Relaxed structures from a DFT study of vanadium (V, which isn't a vacancy) on Ge's site in GeSi3 (P-4m2)

They can include metastable forms and reference structures, such as a clean host or a free molecule. Learned potentials proposed many of the starting structures, and made any amorphous part.

A periodic cell (Ge11Si36V, charge +1), relaxed in r2SCAN:
48
Lattice="-3.8855 -7.7711 -5.4926 3.8855 -7.7711 5.4926 -7.7711 3.8855 5.4926" pbc="T T T"
Si -5.761 -5.901 -2.83
Si -5.769 -3.939 -1.473
Si -1.983 -3.926 -1.471
Si -1.916 -11.67 -1.362
Si -5.84 -7.764 -1.395
Si -1.935 -7.754 -1.405
Ge -3.88 -11.652 0.01
Ge -7.778 -7.752 0.016
Ge -3.88 -7.751 -0.012
Ge 0.001 -7.758 0.001
Ge -7.675 -3.89 0.004
Ge -3.875 -3.891 -0.009
Si 0.006 -13.989 1.145
Si -3.857 -9.696 1.375
Si 0.012 -9.736 1.403
Si -7.763 -5.821 1.413
Si -3.887 -5.823 1.399
Si -0.015 -5.776 1.393
Si -3.891 -1.951 1.399
Si -7.756 -1.943 1.394
Si -0.012 -1.934 1.586
Si -9.762 -2.012 2.64
Si -1.929 -9.728 2.74
Si -5.804 -9.64 2.703
Si -1.948 -5.824 2.75
Si 1.948 -9.706 2.782
Si -9.665 -5.838 2.809
Si -5.822 -5.812 2.76
Si -2.003 -1.965 2.815
Si -5.829 -1.931 2.753
Si -5.736 -11.509 4.122
Si -5.828 -7.751 4.097
Si -1.962 -7.779 4.074
Si 1.843 -7.657 4.123
Si -5.831 -3.87 4.094
Si -1.959 -3.916 4.128
Si -5.814 0.022 4.083
V -7.765 3.254 5.078
Ge -7.797 0.083 5.426
Ge -7.744 -7.9 5.522
Ge -3.888 -7.764 5.502
Ge -0.08 -7.751 5.548
Ge -3.901 -3.882 5.519
Si -3.897 -5.82 6.914
Si -0.009 -5.795 6.936
Si -3.886 -1.93 6.891
Si -5.839 -1.877 8.208
Si -1.977 -5.782 8.289

A periodic cell (Ge11Si36V, charge +1, atomic moments summing to 3 μB), relaxed in r2SCAN:
48
Lattice="-3.8855 -7.7711 -5.4926 3.8855 -7.7711 5.4926 -7.7711 3.8855 5.4926" pbc="T T T"
V -3.854 -7.738 -5.448
Si -1.936 -9.722 -2.731
Si -5.856 -5.833 -2.73
Si -1.951 -11.675 -1.393
Si -5.832 -7.782 -1.395
Si -1.934 -7.774 -1.398
Si -5.825 -3.881 -1.398
Si -1.942 -3.87 -1.396
Ge -3.881 -7.761 -0.012
Ge -7.785 -3.893 0.007
Ge -3.881 -3.888 -0.003
Si -3.879 -9.707 1.387
Si 0.001 -9.703 1.406
Si -7.774 -5.843 1.406
Si -3.887 -5.83 1.402
Si -0.003 -5.823 1.402
Si -7.769 -1.939 1.396
Si -3.885 -1.945 1.393
Si 0.001 -13.484 1.501
Si -0.002 -2.015 1.468
Si -5.832 -9.7 2.715
Si -1.947 -9.72 2.737
Si -5.831 -5.828 2.739
Si -1.945 -5.826 2.74
Si -5.827 -1.947 2.728
Si -1.961 -1.957 2.758
Si -9.691 -1.937 2.762
Si -5.766 -11.661 4.013
Si -5.824 -7.773 4.076
Si -1.949 -7.776 4.083
Si 1.935 -7.772 4.051
Si -5.825 -3.886 4.079
Si -1.957 -3.902 4.104
Si -5.823 -0.008 4.069
Ge -7.771 -7.773 5.469
Ge -3.888 -7.777 5.476
Ge 0.011 -7.783 5.462
Ge -7.76 -3.875 5.482
Ge -3.898 -3.892 5.494
Ge -0.013 -3.884 5.491
Ge -7.762 0.015 5.46
Ge -3.895 -0.001 5.482
Si -3.892 -5.843 6.883
Si 0.006 -5.838 6.876
Si -3.897 -1.943 6.883
Si -5.828 -5.841 8.218
Si -1.943 -5.846 8.204
Si -5.837 -1.93 8.217

A periodic cell (Ge11Si36V, charge -1, atomic moments summing to 1.7 μB), relaxed in r2SCAN:
48
Lattice="-3.8855 -7.7711 -5.4926 3.8855 -7.7711 5.4926 -7.7711 3.8855 5.4926" pbc="T T T"
V -3.886 -7.765 -5.464
Si -1.939 -9.734 -2.724
Si -5.831 -5.807 -2.722
Si -1.936 -5.794 -2.723
Si -1.932 -11.681 -1.41
Si -5.831 -7.768 -1.407
Si -1.929 -7.764 -1.419
Si -5.839 -3.876 -1.379
Si -1.933 -3.859 -1.395
Ge -3.872 -7.759 -0.017
Ge -0.005 -7.772 0.001
Ge -7.792 -3.877 0.005
Ge -3.877 -3.874 0.01
Si -3.872 -9.704 1.372
Si -0.004 -9.73 1.377
Si -7.782 -5.828 1.401
Si -3.883 -5.827 1.397
Si -0.006 -5.817 1.377
Si -7.784 -1.935 1.401
Si -3.878 -1.932 1.403
Si 0.005 -13.571 1.459
Si 0 -1.964 1.455
Si -5.807 -9.717 2.713
Si -1.94 -9.722 2.74
Si 1.925 -9.725 2.721
Si -5.832 -5.83 2.743
Si -1.94 -5.828 2.746
Si -5.831 -1.938 2.739
Si -1.948 -1.964 2.774
Si -5.828 -11.658 4.045
Si 1.948 -7.779 4.041
Si -5.835 -7.787 4.066
Si -1.943 -7.78 4.08
Si -5.83 -3.885 4.084
Si -1.956 -3.9 4.11
Si -5.831 0.011 4.069
Ge -7.771 -7.799 5.485
Ge -3.892 -7.778 5.475
Ge 0.017 -7.78 5.463
Ge -3.896 -3.899 5.51
Ge 0.012 -3.895 5.49
Ge -7.767 0.028 5.489
Ge -3.89 0.005 5.485
Si -3.89 -5.851 6.891
Si 0.018 -5.847 6.875
Si -3.888 -1.936 6.884
Si -1.92 -5.83 8.208
Si -5.846 -1.944 8.212

A periodic cell (Ge11Si36V, charge -3, atomic moments summing to 1.8 μB), relaxed in r2SCAN:
48
Lattice="-3.8855 -7.7711 -5.4926 3.8855 -7.7711 5.4926 -7.7711 3.8855 5.4926" pbc="T T T"
Si -1.935 -9.745 -2.683
Si -5.823 -5.8 -2.698
Si -1.929 -5.772 -2.681
Si -1.911 -11.714 -1.412
Si -5.824 -7.76 -1.406
Si -1.927 -7.759 -1.421
Si -5.86 -3.859 -1.371
Si -1.923 -3.825 -1.386
Ge -7.77 -7.757 0.001
Ge -0.016 -7.772 0.009
Ge -3.867 -7.749 -0.011
Ge -7.834 -3.869 0
Ge -3.88 -3.864 0.023
Ge 0.013 -3.796 0.03
V -0.03 0.011 0.017
Si -0.01 -9.753 1.342
Si -0.013 -5.802 1.347
Si -3.874 -9.704 1.361
Si -7.799 -5.814 1.405
Si -3.887 -5.828 1.403
Si -7.797 -1.938 1.408
Si -3.868 -1.921 1.412
Si 0.019 -13.65 1.513
Si 0.017 -1.881 1.499
Si -5.812 -9.73 2.698
Si -1.936 -9.721 2.737
Si -5.845 -5.843 2.747
Si -1.933 -5.836 2.747
Si 1.91 -5.838 2.7
Si -5.834 -1.92 2.745
Si -1.935 -1.957 2.795
Si -5.881 -11.661 4.023
Si 1.979 -7.786 3.977
Si -5.827 -7.804 4.056
Si -1.911 -7.786 4.067
Si -5.851 -3.884 4.07
Si -1.967 -3.911 4.099
Si -5.831 0.029 4.069
Ge -7.753 -7.866 5.512
Ge -3.871 -7.787 5.466
Ge 0.065 -7.789 5.45
Ge -3.912 -3.909 5.501
Ge 0.016 -3.906 5.485
Si -3.895 -5.858 6.878
Si 0.032 -5.859 6.871
Si -3.9 -1.942 6.868
Si -5.861 -5.842 8.188
Si -1.916 -5.823 8.194

A periodic cell (Ge11Si36V, charge -2, atomic moments summing to 2.1 μB), relaxed in r2SCAN:
48
Lattice="-3.8855 -7.7711 -5.4926 3.8855 -7.7711 5.4926 -7.7711 3.8855 5.4926" pbc="T T T"
Si -1.947 -9.743 -2.703
Si -5.839 -5.797 -2.708
Si -1.943 -5.774 -2.697
Si -1.919 -11.699 -1.406
Si -5.831 -7.763 -1.412
Si -1.928 -7.758 -1.42
Si -5.864 -3.861 -1.372
Si -1.931 -3.841 -1.376
Ge 0.007 -11.717 0.016
Ge -0.009 -7.775 0.005
Ge -3.87 -7.749 -0.021
V -11.59 -3.869 0.047
Ge -7.828 -3.868 0.001
Ge -3.89 -3.868 0.017
Ge 0.008 -3.83 0.023
Si -3.868 -9.703 1.356
Si 0.003 -9.74 1.373
Si -7.803 -5.82 1.399
Si -3.887 -5.825 1.399
Si -0.001 -5.815 1.373
Si -7.805 -1.934 1.406
Si -3.876 -1.924 1.404
Si -0.003 -13.597 1.504
Si -0.006 -1.929 1.484
Si -5.805 -9.715 2.683
Si -1.939 -9.72 2.737
Si 1.925 -9.714 2.727
Si 1.928 -5.85 2.725
Si -5.846 -5.836 2.738
Si -1.939 -5.833 2.744
Si -5.839 -1.929 2.735
Si -1.948 -1.965 2.785
Si -5.836 -11.659 3.983
Si -5.84 -7.796 4.06
Si -1.924 -7.782 4.072
Si 2.019 -7.786 4.058
Si -5.842 -3.885 4.075
Si -1.968 -3.909 4.106
Si -5.84 0.021 4.065
Ge 0.056 -7.791 5.441
Ge -3.886 -7.784 5.463
Ge -3.909 -3.911 5.505
Ge 0.011 -3.904 5.483
Ge -3.894 0.009 5.482
Si -3.902 -5.862 6.882
Si 0.027 -5.862 6.862
Si -3.899 -1.939 6.87
Si -1.917 -5.835 8.178

A periodic cell (Ge11Si36V, atomic moments summing to 1 μB), relaxed in r2SCAN:
48
Lattice="-3.8855 -7.7711 -5.4926 3.8855 -7.7711 5.4926 -7.7711 3.8855 5.4926" pbc="T T T"
V -3.847 -7.752 -5.406
Si -5.852 -5.816 -2.731
Si -1.937 -11.666 -1.41
Si -5.829 -7.766 -1.402
Si -1.944 -7.763 -1.411
Si -5.823 -3.879 -1.391
Si -1.943 -3.872 -1.395
Ge -3.874 -11.662 -0.004
Ge -3.882 -7.764 -0.002
Ge -7.782 -3.886 -0.008
Ge -3.878 -3.88 0.016
Si -3.874 -9.714 1.384
Si 0.014 -9.702 1.4
Si -7.78 -5.83 1.389
Si -3.887 -5.829 1.403
Si 0.01 -5.841 1.406
Si -0.017 -2.008 1.444
Si -7.776 -1.942 1.384
Si -3.895 -1.933 1.397
Si -0.008 -13.513 1.459
Si -5.82 -9.714 2.715
Si -1.936 -9.723 2.737
Si -5.838 -5.831 2.738
Si -1.939 -5.833 2.745
Si -5.839 -1.939 2.737
Si -9.708 -5.832 2.752
Si -1.97 -1.951 2.767
Si -9.697 -1.923 2.751
Si -5.844 -11.661 4.053
Si -5.829 -7.784 4.059
Si -1.95 -7.784 4.072
Si 1.968 -7.781 4.092
Si -5.83 -3.886 4.076
Si -1.944 -3.897 4.095
Si -5.832 0.007 4.067
Ge -7.763 -7.755 5.469
Ge -3.893 -7.781 5.47
Ge -0.004 -7.777 5.471
Ge -7.771 -3.881 5.483
Ge -3.891 -3.895 5.489
Ge -7.768 -0.012 5.476
Ge -3.895 0.002 5.481
Si -3.887 -5.848 6.87
Si -0.001 -5.838 6.876
Si -3.885 -1.94 6.872
Si -5.815 -5.84 8.231
Si -1.942 -5.838 8.21
Si -5.815 -1.944 8.236

A periodic cell (Ge11Si36V, atomic moments summing to 1 μB), relaxed in r2SCAN:
48
Lattice="-3.8855 -7.7711 -5.4926 3.8855 -7.7711 5.4926 -7.7711 3.8855 5.4926" pbc="T T T"
Si -5.826 -5.803 -2.737
Si -1.907 -11.666 -1.419
Si -5.804 -7.761 -1.422
Si -1.903 -7.754 -1.428
Si -5.84 -3.864 -1.403
Si -1.925 -3.851 -1.404
Ge -3.854 -11.649 -0.024
Ge -7.756 -7.757 -0.036
Ge -3.847 -7.749 -0.037
Ge -7.809 -3.871 -0.015
Ge -3.874 -3.874 -0.009
V -11.59 -3.865 0.052
Si -3.845 -9.692 1.351
Si 0.031 -9.72 1.365
Si -7.764 -5.825 1.374
Si -3.859 -5.822 1.378
Si 0.031 -5.803 1.365
Si -7.763 -1.921 1.369
Si -3.856 -1.932 1.379
Si 0.022 -13.531 1.466
Si 0.019 -1.977 1.456
Si -5.793 -9.691 2.672
Si -1.913 -9.712 2.715
Si -5.812 -5.823 2.713
Si -1.91 -5.817 2.718
Si -5.812 -1.932 2.709
Si -9.68 -5.835 2.754
Si -1.936 -1.952 2.757
Si -9.673 -1.902 2.754
Si -5.816 -11.649 3.961
Si -5.79 -7.775 4.04
Si -1.881 -7.768 4.047
Si 2.021 -7.766 4.025
Si -5.804 0.017 4.039
Si -5.799 -3.879 4.051
Si -1.93 -3.894 4.084
Ge -3.839 -7.77 5.44
Ge -7.73 -7.795 5.452
Ge 0.08 -7.774 5.453
Ge -7.735 -3.872 5.47
Ge -3.87 -3.89 5.476
Ge -7.739 0.046 5.453
Si -3.867 -5.842 6.85
Si 0.041 -5.831 6.845
Si -3.867 -1.929 6.847
Si -5.801 -5.835 8.199
Si -1.906 -5.837 8.165
Si -5.801 -1.925 8.198

A periodic cell (Ge11Si36V, atomic moments summing to 2.4 μB), relaxed in r2SCAN:
48
Lattice="-3.8855 -7.7711 -5.4926 3.8855 -7.7711 5.4926 -7.7711 3.8855 5.4926" pbc="T T T"
V -3.857 -7.742 -5.431
Si -5.816 -5.803 -2.75
Si -1.919 -11.676 -1.428
Si -5.802 -7.761 -1.421
Si -1.907 -7.759 -1.439
Si -5.808 -3.859 -1.404
Si -1.913 -3.85 -1.419
Ge -3.855 -11.657 -0.027
Ge -7.748 -7.761 -0.029
Ge -3.846 -7.754 -0.04
Ge -7.762 -3.872 -0.031
Ge -3.852 -3.867 -0.023
Si -3.853 -9.697 1.357
Si 0.027 -9.71 1.366
Si -7.751 -5.818 1.375
Si -3.858 -5.817 1.373
Si 0.027 -5.819 1.367
Si 0.024 -2.013 1.448
Si -7.746 -1.924 1.371
Si -3.855 -1.926 1.378
Si 0.031 -13.486 1.465
Si -5.788 -9.708 2.694
Si -1.916 -9.711 2.707
Si -9.677 -5.838 2.737
Si -5.804 -5.821 2.71
Si -1.914 -5.821 2.712
Si -1.928 -1.951 2.743
Si -9.665 -1.908 2.736
Si -5.802 -1.929 2.708
Si -5.813 -11.644 4.04
Si -5.799 -7.771 4.042
Si 1.985 -7.771 4.044
Si -5.795 0.015 4.047
Si -1.916 -7.77 4.057
Si -5.797 -3.876 4.054
Si -1.925 -3.897 4.084
Ge -7.742 -7.768 5.435
Ge -3.86 -7.764 5.447
Ge 0.04 -7.767 5.439
Ge -7.738 0.018 5.441
Ge -7.739 -3.876 5.454
Ge -3.865 -3.887 5.471
Si -3.86 -5.836 6.866
Si 0.031 -5.835 6.863
Si -3.86 -1.934 6.862
Si -5.808 -5.824 8.188
Si -1.905 -5.817 8.194
Si -5.81 -1.941 8.191

A periodic cell (Ge23Si72V, charge -1, atomic moments summing to 1.7 μB), relaxed in r2SCAN:
96
Lattice="7.7711 0 -10.9852 3.8855 11.6566 -5.4926 7.7711 3.8855 10.9852" pbc="T T T"
Si 9.717 9.697 -13.721
Si 9.706 7.764 -12.382
Si 9.712 11.656 -12.396
Si 13.592 11.65 -12.4
Ge 7.771 3.888 -10.972
Ge 7.774 7.765 -10.986
Ge 11.657 7.769 -10.985
Ge 11.653 11.655 -10.988
Si 7.769 5.834 -9.583
Si 11.655 5.826 -9.58
Si 7.772 9.706 -9.598
Si 11.657 9.713 -9.582
Si 15.542 13.584 -9.596
Si 7.776 1.964 -9.546
Si 5.844 9.715 -8.252
Si 5.831 1.959 -8.227
Si 9.717 1.958 -8.223
Si 5.832 5.83 -8.235
Si 9.711 5.826 -8.235
Si 9.709 9.723 -8.245
Si 13.603 9.717 -8.24
Si 5.822 3.893 -6.889
Si 9.732 3.889 -6.878
Si 5.824 7.776 -6.9
Si 9.703 7.779 -6.907
Si 13.599 7.773 -6.899
Si 5.85 11.656 -6.928
Si 9.726 11.659 -6.888
Si 13.613 11.66 -6.894
Ge 3.893 0.002 -5.49
Ge 3.89 3.893 -5.492
Ge 7.774 3.886 -5.492
Ge 11.668 3.896 -5.476
Ge 3.889 7.771 -5.481
Ge 7.766 7.773 -5.493
Ge 11.644 7.78 -5.51
Ge 7.775 11.655 -5.5
Ge 11.671 11.657 -5.492
Ge 15.556 11.655 -5.491
Si 7.773 1.941 -4.089
Si 3.889 1.955 -4.102
Si 3.884 5.824 -4.09
Si 7.771 5.828 -4.088
Si 11.66 5.851 -4.095
Si 3.888 9.695 -4.058
Si 7.766 9.714 -4.088
Si 11.66 9.711 -4.091
Si 15.545 9.71 -4.089
Si 11.659 13.6 -4.089
Si 15.551 13.6 -4.09
Si 1.96 1.941 -2.758
Si 13.59 5.832 -2.755
Si 5.827 1.941 -2.748
Si 9.719 1.946 -2.748
Si 1.946 5.826 -2.742
Si 5.827 5.833 -2.743
Si 9.717 5.829 -2.746
Si 5.827 9.693 -2.736
Si 9.713 9.711 -2.75
Si 13.601 9.711 -2.744
Si 13.606 13.601 -2.749
Si 1.935 3.88 -1.405
Si 5.817 3.886 -1.405
Si 9.704 3.886 -1.396
Si 13.58 3.887 -1.435
Si 5.845 7.767 -1.384
Si 9.72 7.77 -1.4
Si 13.607 7.767 -1.403
Si 9.709 11.655 -1.408
Si 13.601 11.657 -1.405
V 0.004 0.004 0.001
Ge 3.876 3.883 0
Ge 7.758 3.885 -0.002
Ge 11.655 3.885 -0.008
Ge 7.784 7.761 0.016
Ge 11.665 7.77 0.003
Ge 7.757 11.648 -0.014
Ge 11.655 11.657 -0.005
Si 3.88 1.938 1.403
Si 7.779 5.819 1.414
Si 11.665 5.824 1.405
Si 7.777 9.713 1.404
Si 11.661 9.715 1.404
Si 11.658 13.593 1.405
Si 5.825 1.945 2.743
Si 5.829 5.826 2.748
Si 9.701 13.603 2.732
Si 9.724 5.825 2.751
Si 9.718 9.72 2.75
Si 5.834 3.884 4.095
Si 9.72 3.884 4.094
Si 9.718 7.772 4.088
Si 9.726 11.666 4.087
Ge 7.777 3.884 5.499
Ge 7.773 7.768 5.49
Si 7.774 5.831 6.9

A periodic cell (Ge23Si72V, atomic moments summing to 1 μB), relaxed in r2SCAN:
96
Lattice="7.7711 0 -10.9852 3.8855 11.6566 -5.4926 7.7711 3.8855 10.9852" pbc="T T T"
V 11.66 11.658 -16.457
Si 9.713 5.831 -13.725
Si 9.707 9.714 -13.715
Si 9.715 7.769 -12.379
Si 13.598 11.648 -12.375
Si 9.71 11.661 -12.377
Ge 11.657 7.77 -10.973
Ge 7.769 11.655 -10.976
Ge 11.654 11.657 -10.974
Si 7.768 5.827 -9.574
Si 11.653 5.826 -9.573
Si 7.775 9.7 -9.594
Si 11.652 9.714 -9.572
Si 15.544 13.598 -9.58
Si 7.76 1.974 -9.532
Si 9.72 1.939 -8.219
Si 5.815 1.961 -8.207
Si 5.825 5.825 -8.233
Si 9.71 5.822 -8.23
Si 9.704 9.717 -8.235
Si 13.598 9.719 -8.236
Si 5.82 3.898 -6.872
Si 9.715 3.882 -6.88
Si 5.831 7.771 -6.898
Si 9.701 7.773 -6.899
Si 13.596 7.775 -6.899
Si 5.836 11.646 -6.936
Si 9.71 11.656 -6.888
Si 13.597 11.659 -6.89
Ge 3.878 3.894 -5.48
Ge 7.77 3.886 -5.48
Ge 11.661 3.889 -5.484
Ge 3.889 7.772 -5.494
Ge 7.766 7.77 -5.486
Ge 11.646 7.78 -5.506
Ge 7.76 11.649 -5.481
Ge 11.654 11.656 -5.483
Ge 15.542 11.655 -5.488
Si 3.882 1.948 -4.088
Si 7.77 1.942 -4.077
Si 3.886 5.832 -4.077
Si 7.77 5.828 -4.08
Si 11.647 5.844 -4.102
Si 7.764 9.706 -4.078
Si 11.655 9.709 -4.088
Si 15.543 9.709 -4.088
Si 11.655 13.599 -4.083
Si 15.547 13.597 -4.087
Si 3.897 9.689 -4.04
Si 13.587 5.843 -2.769
Si 5.822 1.943 -2.738
Si 9.718 1.945 -2.738
Si 5.83 5.834 -2.734
Si 9.717 5.832 -2.741
Si 5.839 9.693 -2.713
Si 9.713 9.713 -2.744
Si 13.6 9.715 -2.747
Si 13.602 13.601 -2.746
Si 1.943 3.885 -1.399
Si 5.83 3.887 -1.398
Si 9.717 3.89 -1.397
Si 13.592 3.902 -1.438
Si 5.842 7.761 -1.369
Si 9.716 7.773 -1.396
Si 13.595 7.77 -1.408
Si 9.708 11.656 -1.405
Si 13.599 11.656 -1.406
Ge 3.886 3.887 0.005
Ge 7.773 3.885 0.009
Ge 11.666 3.891 0.012
Ge 7.785 7.763 0.024
Ge 11.66 7.772 0.004
Ge 15.535 7.776 -0.005
Ge 15.542 11.646 -0.005
Ge 7.77 11.656 0.006
Ge 11.653 11.652 -0.007
Si 3.877 1.942 1.404
Si 7.777 5.821 1.419
Si 11.662 5.833 1.412
Si 7.773 9.714 1.411
Si 11.656 9.715 1.405
Si 11.659 13.591 1.395
Si 5.822 1.943 2.746
Si 9.719 13.598 2.741
Si 13.609 13.585 2.727
Si 5.828 5.827 2.752
Si 9.72 5.826 2.755
Si 9.716 9.721 2.752
Si 5.828 3.884 4.092
Si 9.716 3.883 4.094
Si 9.716 7.775 4.089
Si 9.714 11.663 4.094
Ge 7.771 3.885 5.495
Ge 7.771 7.773 5.485
Si 7.768 5.834 6.889
Si 9.71 5.837 8.233

A periodic cell (Ge11Si36V, charge +1, net moment 4 μB), relaxed in HSE06:
48
Lattice="-3.8855 -7.7711 -5.4926 3.8855 -7.7711 5.4926 -7.7711 3.8855 5.4926" pbc="T T T"
Si -1.931 -9.724 -2.716
Si -5.859 -5.826 -2.728
Si -1.925 -5.81 -2.716
Si -1.962 -11.691 -1.399
Si -5.835 -7.776 -1.398
Si -1.942 -7.768 -1.401
Si -5.831 -3.874 -1.394
Si -1.957 -3.849 -1.395
Ge -3.887 -7.757 -0.012
V -11.524 -3.884 0.035
Ge -3.886 -3.886 0.013
Ge -7.768 -3.886 0.057
Si -3.883 -9.707 1.374
Si -0.016 -9.72 1.396
Si -7.775 -5.853 1.415
Si -3.891 -5.83 1.399
Si -0.013 -5.827 1.397
Si -7.776 -1.913 1.409
Si -3.89 -1.933 1.385
Si 0.001 -13.49 1.505
Si 0.001 -2.058 1.503
Si -5.85 -9.671 2.697
Si -1.96 -9.718 2.74
Si 1.915 -9.706 2.729
Si -5.829 -5.828 2.746
Si -1.951 -5.825 2.741
Si 1.913 -5.837 2.732
Si -5.826 -1.943 2.735
Si -1.974 -1.952 2.761
Si -5.632 -11.659 3.928
Si -5.829 -7.769 4.084
Si -1.941 -7.773 4.082
Si 1.999 -7.77 4.084
Si -5.832 -3.884 4.077
Si -1.968 -3.901 4.101
Si -5.826 -0.007 4.078
Ge -7.783 -7.786 5.456
Ge -3.886 -7.772 5.475
Ge 0.024 -7.783 5.452
Ge -7.77 -3.884 5.481
Ge -3.906 -3.891 5.497
Ge -0.019 -3.883 5.487
Ge -7.774 0.014 5.453
Ge -3.894 -0.001 5.489
Si -3.92 -5.838 6.878
Si 0.011 -5.837 6.859
Si -3.923 -1.945 6.877
Si -1.957 -5.872 8.185

A periodic cell (Ge11Si36V, net moment 1 μB), relaxed in HSE06:
48
Lattice="-3.8855 -7.7711 -5.4926 3.8855 -7.7711 5.4926 -7.7711 3.8855 5.4926" pbc="T T T"
Si -5.823 -5.801 -2.736
Si -1.905 -11.669 -1.42
Si -5.801 -7.759 -1.421
Si -1.905 -7.753 -1.43
Si -5.842 -3.865 -1.398
Si -1.927 -3.851 -1.401
Ge -3.85 -11.654 -0.025
Ge -7.751 -7.759 -0.033
Ge -3.847 -7.75 -0.033
V -11.596 -3.863 0.041
Ge -7.81 -3.869 -0.01
Ge -3.877 -3.87 -0.007
Si -3.842 -9.696 1.349
Si 0.027 -9.724 1.364
Si -7.761 -5.824 1.372
Si -3.859 -5.821 1.377
Si 0.028 -5.804 1.361
Si -7.759 -1.919 1.372
Si -3.855 -1.926 1.378
Si 0.027 -13.532 1.468
Si 0.024 -1.973 1.46
Si -5.788 -9.691 2.673
Si -1.914 -9.716 2.718
Si -5.811 -5.82 2.714
Si -1.91 -5.814 2.719
Si -5.808 -1.93 2.711
Si -9.672 -5.834 2.758
Si -1.937 -1.952 2.76
Si -9.668 -1.902 2.757
Si -5.822 -11.65 3.972
Si -5.787 -7.774 4.04
Si -1.884 -7.768 4.047
Si 2.014 -7.767 4.004
Si -5.8 0.017 4.044
Si -5.81 -3.876 4.055
Si -1.928 -3.893 4.09
Ge -7.727 -7.794 5.448
Ge -3.84 -7.77 5.441
Ge 0.078 -7.771 5.449
Ge -7.745 -3.877 5.473
Ge -3.877 -3.891 5.473
Ge -7.74 0.047 5.452
Si -3.865 -5.843 6.848
Si 0.043 -5.833 6.848
Si -3.862 -1.932 6.846
Si -5.804 -5.843 8.19
Si -1.906 -5.839 8.167
Si -5.803 -1.92 8.188

A periodic cell (Ge11Si36V, charge -1, net moment 2 μB), relaxed in HSE06:
48
Lattice="-3.8855 -7.7711 -5.4926 3.8855 -7.7711 5.4926 -7.7711 3.8855 5.4926" pbc="T T T"
V -3.882 -7.762 -5.468
Si -1.938 -9.737 -2.721
Si -5.837 -5.806 -2.724
Si -1.931 -5.787 -2.719
Si -1.936 -11.681 -1.401
Si -5.824 -7.768 -1.406
Si -1.93 -7.762 -1.422
Si -5.842 -3.877 -1.377
Si -1.927 -3.858 -1.384
Ge -7.767 -7.772 0
Ge -3.867 -7.759 -0.015
Ge -0.006 -7.773 0
Ge -7.797 -3.873 -0.005
Ge -3.879 -3.878 0.006
Si -3.871 -9.7 1.376
Si -0.004 -9.737 1.366
Si -7.785 -5.822 1.393
Si -3.883 -5.827 1.399
Si -0.001 -5.813 1.366
Si -7.782 -1.936 1.399
Si -3.877 -1.936 1.397
Si 0.007 -13.571 1.472
Si 0.001 -1.961 1.463
Si -5.807 -9.71 2.715
Si -1.935 -9.721 2.74
Si 1.918 -9.728 2.721
Si -5.837 -5.835 2.739
Si -1.934 -5.829 2.741
Si 1.921 -5.828 2.722
Si -5.829 -1.935 2.738
Si -1.949 -1.965 2.775
Si -5.823 -11.656 4.031
Si 1.944 -7.782 4.032
Si -5.832 -7.784 4.077
Si -1.941 -7.778 4.082
Si -5.836 -3.886 4.078
Si -1.967 -3.902 4.109
Si -5.821 0.011 4.077
Ge -7.773 -7.811 5.488
Ge -3.887 -7.775 5.48
Ge 0.021 -7.782 5.458
Ge -3.906 -3.903 5.508
Ge 0.001 -3.89 5.491
Ge -7.76 0.039 5.494
Si -3.894 -5.848 6.894
Si 0.013 -5.85 6.869
Si -3.891 -1.946 6.888
Si -1.921 -5.833 8.208

A periodic cell (Ge11Si36V, charge -2, net moment 3 μB), relaxed in HSE06:
48
Lattice="-3.8855 -7.7711 -5.4926 3.8855 -7.7711 5.4926 -7.7711 3.8855 5.4926" pbc="T T T"
Si -1.954 -9.749 -2.708
Si -5.849 -5.787 -2.704
Si -1.951 -5.764 -2.699
Si -1.923 -11.7 -1.403
Si -5.826 -7.762 -1.413
Si -1.922 -7.756 -1.431
Si -5.868 -3.857 -1.358
Si -1.915 -3.836 -1.372
Ge -0.006 -11.73 0.026
Ge -0.011 -7.774 0.007
Ge -3.861 -7.744 -0.029
V -11.555 -3.865 0.033
Ge -7.831 -3.864 0.001
Ge -3.882 -3.868 0.005
Ge 0.014 -3.818 0.035
Si -3.862 -9.693 1.352
Si -0.001 -9.748 1.361
Si -7.804 -5.821 1.396
Si -3.888 -5.821 1.395
Si -0.002 -5.808 1.364
Si -7.808 -1.931 1.408
Si -3.876 -1.929 1.399
Si -0.017 -13.607 1.512
Si -0.016 -1.917 1.486
Si -5.796 -9.707 2.68
Si -1.937 -9.718 2.74
Si 1.915 -9.711 2.725
Si 1.917 -5.857 2.73
Si -5.847 -5.839 2.738
Si -1.939 -5.837 2.743
Si -5.838 -1.927 2.735
Si -1.952 -1.972 2.788
Si -5.804 -11.66 3.954
Si -5.851 -7.795 4.073
Si -1.932 -7.782 4.087
Si 2.026 -7.792 4.061
Si -5.845 -3.885 4.075
Si -1.979 -3.914 4.114
Si -5.837 0.021 4.074
Ge 0.062 -7.801 5.427
Ge -3.897 -7.779 5.47
Ge -3.917 -3.911 5.511
Ge 0.004 -3.901 5.485
Ge -3.888 0.001 5.486
Si 0.029 -5.874 6.846
Si -3.904 -5.859 6.892
Si -3.901 -1.944 6.883
Si -1.907 -5.841 8.171
